Relaxed structures from a DFT study of these cases:
- bulk tetragonal (P4mm) BaTiO3; stress-free
- bulk rock-salt TiC; stress-free
- a shorted capacitor of tetragonal (P4mm) BaTiO3 (001) between TiC(001) electrodes; 17 cation planes thick, ending in BaO, rock-salt TiC strained to fit the film, abrupt single-domain model

They can include metastable forms, forms that only their symmetry keeps from distorting, and reference structures, such as a clean host or a free molecule. Many lattices were held, and may come from another functional. Learned potentials proposed many of the starting structures, and made any amorphous part.

A periodic stack of film and electrode (9 Ba, 10 C, 25 O and 18 Ti atoms), relaxed in r2SCAN+rVV10 with its third lattice vector free:
62
Lattice="3.9652 0 0 0 3.9652 0 0 0 47.6342" pbc="T T T"
Ba 0 0 0.084
O 1.983 0 1.954
O 0 1.983 1.954
Ti 1.983 1.983 2.099
O 1.983 1.983 3.926
Ba 0 0 4.089
O 1.983 0 6.032
O 0 1.983 6.032
Ti 1.983 1.983 6.189
O 1.983 1.983 8.016
Ba 0 0 8.155
O 1.983 0 10.108
O 0 1.983 10.108
Ti 1.983 1.983 10.26
O 1.983 1.983 12.089
Ba 0 0 12.224
O 1.983 0 14.176
O 0 1.983 14.176
Ti 1.983 1.983 14.325
O 1.983 1.983 16.155
Ba 0 0 16.289
O 1.983 0 18.24
O 0 1.983 18.24
Ti 1.983 1.983 18.388
O 1.983 1.983 20.218
Ba 0 0 20.351
O 1.983 0 22.301
O 0 1.983 22.301
Ti 1.983 1.983 22.448
O 1.983 1.983 24.279
Ba 0 0 24.412
O 1.983 0 26.365
O 0 1.983 26.365
Ti 1.983 1.983 26.51
O 1.983 1.983 28.338
Ba 0 0 28.475
O 1.983 0 30.456
O 0 1.983 30.456
Ti 1.983 1.983 30.598
O 1.983 1.983 32.397
Ba 0 0 32.531
C 1.983 0 35.329
C 0 1.983 35.329
Ti 1.983 1.983 35.467
Ti 0 0 35.647
C 0 0 37.743
C 1.983 1.983 37.655
Ti 1.983 0 37.778
Ti 0 1.983 37.778
Ti 0 0 39.949
C 1.983 0 39.988
C 0 1.983 39.988
Ti 1.983 1.983 40.003
C 1.983 1.983 42.142
Ti 1.983 0 42.207
Ti 0 1.983 42.207
C 0 0 42.439
Ti 0 0 44.487
C 1.983 0 44.951
C 0 1.983 44.951
Ti 1.983 1.983 45.517
O 1.983 1.983 47.42
